Relaxed surfaces of Li2TiTeO6 (P-31c)

Miller indices refer to the conventional cell with roughly a = 5.1 Å, c = 9.6 Å. A slab's termination, or an adsorbate's site, needn't be the most stable one. Unless it was free, the lattice is the bulk crystal's, which may come from another functional.

A (0001) slab (8 Li, 24 O, 4 Te and 4 Ti atoms), relaxed in r2SCAN:
40
Lattice="5.1144 0 0 -2.5572 4.4292 0 0 0 32.8998" pbc="T T F"
Li 0 2.953 7.71
O 3.545 0.109 8.161
O 0.879 1.305 8.161
O 3.248 3.016 8.161
Ti 2.557 1.476 9.062
Te 0 0 9.312
O 1.635 0.167 10.289
O 4.153 1.333 10.289
O 1.884 2.93 10.289
Li 0 2.953 11.111
Li 2.557 1.476 12.085
O 0.668 1.471 12.928
O -1.617 3.115 12.928
O 0.949 4.272 12.928
Te 0 0 13.981
Ti 0 2.953 14.044
O -0.678 1.451 15.074
O 1.639 3.116 15.074
O -0.961 4.291 15.074
Li 2.557 1.476 15.776
Li 0 2.953 17.124
O 3.518 0.138 17.826
O 0.918 1.313 17.826
O 3.235 2.978 17.826
Te 0 0 18.919
Ti 2.557 1.476 18.856
O 1.608 0.157 19.972
O 4.174 1.314 19.972
O 1.889 2.958 19.972
Li 0 2.953 20.815
Li 2.557 1.476 21.789
O 0.673 1.499 22.611
O -1.595 3.097 22.611
O 0.922 4.263 22.611
Te 0 0 23.587
Ti 0 2.953 23.838
O -0.691 1.414 24.739
O 1.678 3.124 24.739
O -0.988 4.321 24.739
Li 2.557 1.476 25.19

A (10-12) slab (16 Li, 48 O, 8 Te and 8 Ti atoms), relaxed in r2SCAN with the first 30 atoms held:
80
Lattice="5.1144 0 0 0 13.1454 0 0 0 27.9051" pbc="T T F"
O 0.955 5.096 11.702
O 1.882 7.761 11.959
O 4.187 1.09 12.067
Li 2.557 10.221 12.184
Te 2.557 5.985 12.316
Te 0 12.558 12.316
Li 0 8.322 12.449
O 3.484 4.307 12.566
O 0.675 10.782 12.673
O 1.603 0.302 12.931
O 4.16 6.679 13.146
Li 2.557 2.654 13.274
Ti 0 4.99 13.407
O 0.675 3.193 13.788
O 3.484 9.668 13.895
O 1.63 5.891 14.01
O 4.439 12.365 14.117
Ti 0 10.568 14.498
Li 2.557 12.904 14.631
O 0.955 8.879 14.759
O 3.512 2.111 14.974
O 4.439 4.776 15.232
O 1.63 11.251 15.339
Li 0 7.237 15.456
Te 0 3 15.589
Te 2.557 9.573 15.589
Li 2.557 5.337 15.721
O 0.927 1.322 15.838
O 3.233 7.797 15.946
O 4.16 10.463 16.204
O 3.602 2.372 7.323
O 4.61 5.083 7.989
Ti 5.038 3.414 8.089
O 0.984 1.54 8.158
Li 2.866 5.376 8.492
O 3.65 8.299 8.574
O 4.624 10.879 8.623
O 1.731 3.912 8.687
Te 2.573 2.193 8.897
Li 0.026 13.133 8.914
O 0.955 7.604 9.198
Te 5.113 9.284 9.346
O 3.209 0.408 9.374
Li 2.899 11.453 9.532
O 4.156 3.033 9.717
Li 0.026 5.759 9.778
O 1.696 9.827 10.033
Ti 2.594 8.005 10.096
O 3.215 6.217 10.463
O 0.926 12.637 10.644
O 1.899 2.132 10.77
O 4.16 9.015 10.944
Ti 2.546 0.453 11.252
Li 0.036 2.677 11.32
O 3.521 11.849 11.485
O 1.593 3.709 16.42
Li 5.079 12.882 16.585
Ti 2.568 1.96 16.653
O 0.955 6.543 16.961
O 3.215 0.281 17.136
O 4.188 2.921 17.261
O 1.899 9.342 17.442
Ti 2.52 7.553 17.809
O 3.418 5.731 17.872
Li 5.089 9.799 18.127
O 0.958 12.525 18.188
Li 2.216 4.105 18.374
O 1.906 2.005 18.531
Te 0.001 6.274 18.559
O 4.159 7.955 18.707
Te 2.542 0.219 19.008
Li 5.088 2.425 18.991
O 3.384 11.647 19.218
O 0.49 4.68 19.283
O 1.465 7.26 19.331
Li 2.249 10.182 19.413
O 4.13 0.873 19.747
Ti 0.077 12.144 19.816
O 0.504 10.476 19.916
O 1.512 0.04 20.582

A (11-22) slab (20 Li, 60 O, 10 Te and 10 Ti atoms), relaxed in r2SCAN with the first 36 atoms held:
100
Lattice="8.8584 0 0 0 10.9766 0 0 0 25.9445" pbc="T T F"
Li 1.476 1.733 11.556
O 4.284 5.035 11.628
Li 2.953 7.222 11.556
O 0.145 10.523 11.628
O 7.543 5.048 11.653
O 5.744 10.536 11.653
O 5.89 2.707 11.807
O 7.398 8.195 11.807
O 1.46 5.165 11.875
O 2.969 10.653 11.875
O 3.114 2.824 12.029
O 1.315 8.312 12.029
Li 7.382 0.65 12.126
O 8.713 2.837 12.054
Li 5.906 6.138 12.126
O 4.574 8.325 12.054
Te 0 4.531 12.972
Ti 2.953 4.531 12.972
Ti 1.476 10.02 12.972
Te 4.429 10.02 12.972
Li 5.906 2.925 13.818
Li 7.382 8.413 13.818
O 4.574 0.738 13.891
O 1.315 0.751 13.915
O 3.114 6.239 13.915
O 8.713 6.226 13.891
O 7.398 0.868 14.138
O 1.46 3.898 14.069
O 5.89 6.356 14.138
O 2.969 9.386 14.069
O 4.284 4.028 14.316
O 7.543 4.015 14.292
O 0.145 9.516 14.316
O 5.744 9.504 14.292
Li 2.953 1.841 14.389
Li 1.476 7.329 14.389
O 4.245 2.926 7.095
O 0.184 8.415 7.095
O 1.397 2.538 7.362
O 3.032 8.026 7.362
O 8.093 0.763 7.498
O 5.195 6.251 7.498
Li 5.323 4.369 7.672
Li 7.964 9.857 7.672
Ti 3.094 2.501 8.213
Ti 1.335 7.989 8.213
Te 0.117 1.876 8.606
Te 4.312 7.365 8.606
O 8.557 3.667 9.153
O 4.73 9.155 9.153
O 3.093 3.96 9.445
O 1.336 9.449 9.445
O 1.581 1.347 9.631
O 5.88 3.988 9.624
O 2.848 6.836 9.631
O 7.408 9.476 9.624
O 4.296 1.7 9.692
O 0.134 7.188 9.692
Li 5.907 0.637 9.838
Li 7.381 6.125 9.838
O 7.624 1.526 10.037
Li 1.745 5.256 9.973
O 5.663 7.014 10.037
Li 2.684 10.744 9.973
Te 4.416 3.334 10.707
Ti 7.373 3.303 10.682
Te 0.013 8.822 10.707
Ti 5.914 8.791 10.682
Te 0.013 0.241 15.237
Te 4.416 5.729 15.237
Ti 5.914 0.272 15.263
Ti 7.373 5.76 15.263
O 5.663 2.049 15.908
O 7.624 7.537 15.908
Li 1.745 3.807 15.972
Li 2.684 9.296 15.972
Li 7.381 2.938 16.106
Li 5.907 8.426 16.106
O 0.134 1.875 16.253
O 2.848 2.227 16.313
O 5.88 5.075 16.321
O 4.296 7.363 16.253
O 1.581 7.716 16.313
O 7.408 10.564 16.321
O 3.093 5.102 16.5
O 1.336 10.591 16.5
O 8.557 5.396 16.792
O 4.73 10.884 16.792
Te 4.312 1.698 17.338
Te 0.117 7.186 17.338
Ti 1.335 1.073 17.731
Ti 3.094 6.562 17.731
Li 5.323 4.694 18.273
Li 7.964 10.182 18.273
O 5.195 2.812 18.447
O 8.093 8.3 18.447
O 3.032 1.037 18.582
O 1.397 6.525 18.582
O 0.184 0.648 18.849
O 4.245 6.136 18.849

A (2-1-11) slab (20 Li, 60 O, 10 Te and 10 Ti atoms), relaxed in r2SCAN with the first 34 atoms held:
100
Lattice="8.8584 0 0 4.4292 10.0434 0 0 0 27.1288" pbc="T T F"
O 5.89 1.603 11.329
Te 4.429 0.395 11.71
Ti 7.382 0.395 11.71
O 10.319 9.23 12.09
Li 1.476 2.151 12.172
O 5.744 6.363 12.322
O 9.004 6.37 12.296
O 7.543 9.166 12.333
O 4.284 9.159 12.36
Li 7.382 3.335 12.484
O 2.969 6.299 12.566
Te 4.429 5.091 12.946
Ti 10.335 5.091 12.946
O 2.969 3.883 13.327
Li 7.382 6.847 13.408
O 4.284 1.023 13.532
O 7.543 1.016 13.559
O 5.744 3.819 13.57
O 9.004 3.812 13.596
Li 10.335 8.031 13.72
O 1.46 0.952 13.802
Te 4.429 9.787 14.183
Ti 7.382 9.787 14.183
Li 5.906 1.499 14.645
O 5.89 8.579 14.563
O 4.574 5.719 14.769
O 10.174 5.712 14.795
O 8.713 8.508 14.833
O 11.972 8.515 14.806
Li 2.953 2.684 14.957
O 7.398 5.648 15.039
Ti 5.906 4.44 15.419
Te 8.858 4.44 15.419
O 7.398 3.232 15.799
O 5.737 7.418 7.087
O 9.175 7.897 7.446
O 3.077 5.444 7.602
O 11.845 7.908 7.882
Ti 10.28 6.745 7.99
Te 4.435 6.675 8.083
Li 7.38 7.743 8.131
Li 7.516 4.198 8.24
Li 2.808 3.743 8.335
O 7.536 2.267 8.435
O 4.044 2.278 8.453
O 5.609 5.141 8.615
O 9.067 5.285 8.596
O 1.453 2.485 8.937
O 1.326 0.016 9.029
Li 10.382 9.169 9.007
Ti 2.983 1.229 9.282
Te 8.851 1.33 9.311
Li 5.719 2.377 9.414
O 12.023 9.981 9.846
O 4.627 7.084 9.924
O 10.277 7.075 9.905
O 8.748 9.911 9.857
O 7.397 6.94 10.08
Ti 5.907 5.575 10.437
Te 8.905 5.805 10.458
O 7.453 4.499 10.714
Li 11.869 7.447 11.028
O 3.046 1.618 11.135
O 8.727 1.778 11.142
O 10.144 4.51 11.111
O 4.615 4.436 11.155
Li 5.916 8.304 11.447
Li 2.943 6.574 15.682
O 3.144 0.324 16.018
O 8.672 0.399 15.974
O 4.56 3.057 15.987
O 10.242 3.216 15.994
Li 5.848 7.431 16.101
O 5.835 0.335 16.414
Te 8.811 9.073 16.671
Ti 11.809 9.303 16.691
O 10.319 7.937 17.048
O 4.231 7.794 17.205
O 7.44 7.803 17.224
O 5.693 4.897 17.283
O 8.968 4.967 17.272
Li 7.569 2.458 17.715
Te 4.436 3.505 17.818
Ti 10.305 3.606 17.846
O 3.103 4.819 18.1
Li 7.334 5.709 18.122
O 2.976 2.35 18.191
O 8.65 9.593 18.533
O 12.108 9.737 18.514
O 5.751 2.568 18.694
O 9.244 2.556 18.676
Li 1.621 1.092 18.794
Li 5.772 0.637 18.889
Li 10.336 7.135 18.997
Te 4.423 8.203 19.045
Ti 7.436 8.133 19.139
O 5.872 6.97 19.247
O 5.781 9.434 19.526
O 8.542 6.981 19.683
O 11.98 7.46 20.042

A (2-1-13) slab (24 Li, 72 O, 12 Te and 12 Ti atoms), relaxed in r2SCAN with the first 40 atoms held:
120
Lattice="8.8584 0 0 4.4292 12.3767 0 0 0 26.005" pbc="T T F"
O 5.744 2.377 11.434
O 9.004 2.394 11.413
Li 5.906 4.932 11.375
O 7.398 12.078 11.363
Ti 1.476 0.961 11.497
Te 4.429 0.961 11.497
O 2.969 2.221 11.632
Li 10.335 9.367 11.62
O 4.574 11.905 11.582
O 10.174 11.922 11.561
O 10.319 5.097 12.367
O 4.284 7.789 12.416
O 7.543 7.772 12.438
Li 7.382 10.328 12.379
Ti 2.953 6.357 12.501
Te 8.858 6.357 12.501
Li 7.382 2.386 12.623
O 4.284 4.924 12.586
O 7.543 4.941 12.564
O 10.319 7.616 12.635
O 1.315 0.791 13.441
O 4.574 0.809 13.419
Li 1.476 3.347 13.382
O 11.827 10.493 13.37
Te 4.429 11.753 13.504
Ti 10.335 11.753 13.504
O 7.398 0.636 13.638
Li 5.906 7.782 13.626
O 5.744 10.337 13.568
O 9.004 10.32 13.589
O 5.89 3.512 14.373
O 3.114 6.187 14.444
O 8.713 6.204 14.423
Li 11.811 8.743 14.385
Te 4.429 4.772 14.508
Ti 7.382 4.772 14.508
Li 2.953 0.801 14.63
O 8.713 3.339 14.592
O 3.114 3.356 14.571
O 5.89 6.031 14.642
O 3.03 3.192 6.869
O 5.669 5.422 7.096
O 9.049 5.389 7.073
Li 7.409 4.288 7.367
O 8.993 2.739 7.592
O 5.632 2.804 7.586
Ti 10.274 4.288 7.581
Te 4.351 4.275 7.665
O 10.112 8.788 7.73
O 2.916 5.509 7.793
Li 9.196 7.077 7.76
Li 11.63 12.331 7.945
Li 5.81 7.111 7.969
O 3.996 10.887 8.059
O 7.522 11.029 8.207
O 7.713 8.241 8.527
Ti 11.84 9.564 8.467
Li 2.998 0.623 8.57
O 4.274 8.147 8.571
Te 8.833 9.857 8.693
O 10.361 10.986 8.804
Li 5.701 10.762 9.155
O 7.416 1.211 9.331
Ti 5.903 2.494 9.442
O 1.293 1.046 9.536
Te 8.884 2.516 9.476
O 10.235 3.885 9.459
O 4.548 4.002 9.529
O 4.545 1.104 9.587
O 7.391 3.724 9.582
O 5.889 6.716 10.216
O 11.887 9.351 10.382
Ti 7.4 7.863 10.459
Te 4.404 7.964 10.503
O 8.702 9.465 10.52
Li 11.769 11.882 10.517
O 3.178 6.516 10.593
O 8.692 6.536 10.59
O 5.866 9.21 10.567
Li 2.901 4.041 10.691
Li 5.957 1.692 15.314
O 7.421 8.9 15.438
O 4.595 11.574 15.415
O 10.109 11.593 15.412
Li 10.377 6.227 15.488
O 4.585 8.644 15.485
Te 8.884 10.145 15.502
Ti 5.887 10.246 15.546
O 10.259 8.758 15.623
O 7.399 11.393 15.789
O 1.467 2.009 16.423
O 4.313 4.628 16.418
O 4.31 1.731 16.476
O 7.481 1.848 16.546
Te 8.833 3.217 16.529
O 7.566 4.686 16.469
Ti 2.955 3.239 16.563
O 10.3 4.522 16.674
Li 7.586 7.347 16.85
O 2.927 7.123 17.201
Te 4.454 8.253 17.312
Li 5.86 5.109 17.435
O 9.014 9.963 17.434
Ti 10.306 8.546 17.538
O 5.575 9.869 17.478
O 5.766 7.08 17.798
O 9.291 7.223 17.946
Li 7.477 10.998 18.036
Li 10.516 5.779 18.06
O 5.943 0.224 18.212
Li 4.091 11.032 18.245
Te 4.507 1.458 18.34
O 12.034 9.322 18.275
Ti 7.443 1.445 18.424
O 3.227 2.928 18.419
O 8.723 2.993 18.413
Li 1.449 1.445 18.638
O 3.19 0.311 18.909
O 8.668 0.344 18.932
O 5.828 2.541 19.136
